Relaxed structures from a DFT study of gaseous c-C4H8; name: cyclobutane

They can include metastable forms and fragments. An ion may have rearranged or come apart. Learned potentials proposed many of the starting structures.

The neutral form of the molecule with SMILES C1CCC1 (4 C and 8 H atoms, singlet), relaxed in ωB97X-D3(BJ):
12
pbc="F F F"
C -1.008 0.035 -0.405
C -0.165 0.932 0.533
C 1.069 0.07 0.178
C 0.103 -1.037 -0.306
H -2.013 -0.24 -0.08
H -1.067 0.456 -1.411
H -0.456 0.8 1.578
H -0.122 2 0.314
H 1.767 -0.176 0.98
H 1.63 0.502 -0.655
H 0.367 -1.584 -1.213
H -0.107 -1.757 0.489

The cation of the molecule with SMILES C1CCC1 (4 C and 8 H atoms, charge +1, doublet), relaxed in ωB97X-D3(BJ):
12
pbc="F F F"
C -0.944 -0.026 -0.239
C -0.16 1.114 0.479
C 0.943 0.024 0.245
C 0.162 -1.112 -0.484
H -1.677 -0.439 0.456
H -1.28 0.34 -1.21
H -0.428 1.291 1.515
H -0.036 2.03 -0.088
H 1.268 -0.345 1.219
H 1.684 0.434 -0.443
H 0.429 -1.276 -1.522
H 0.04 -2.034 0.072
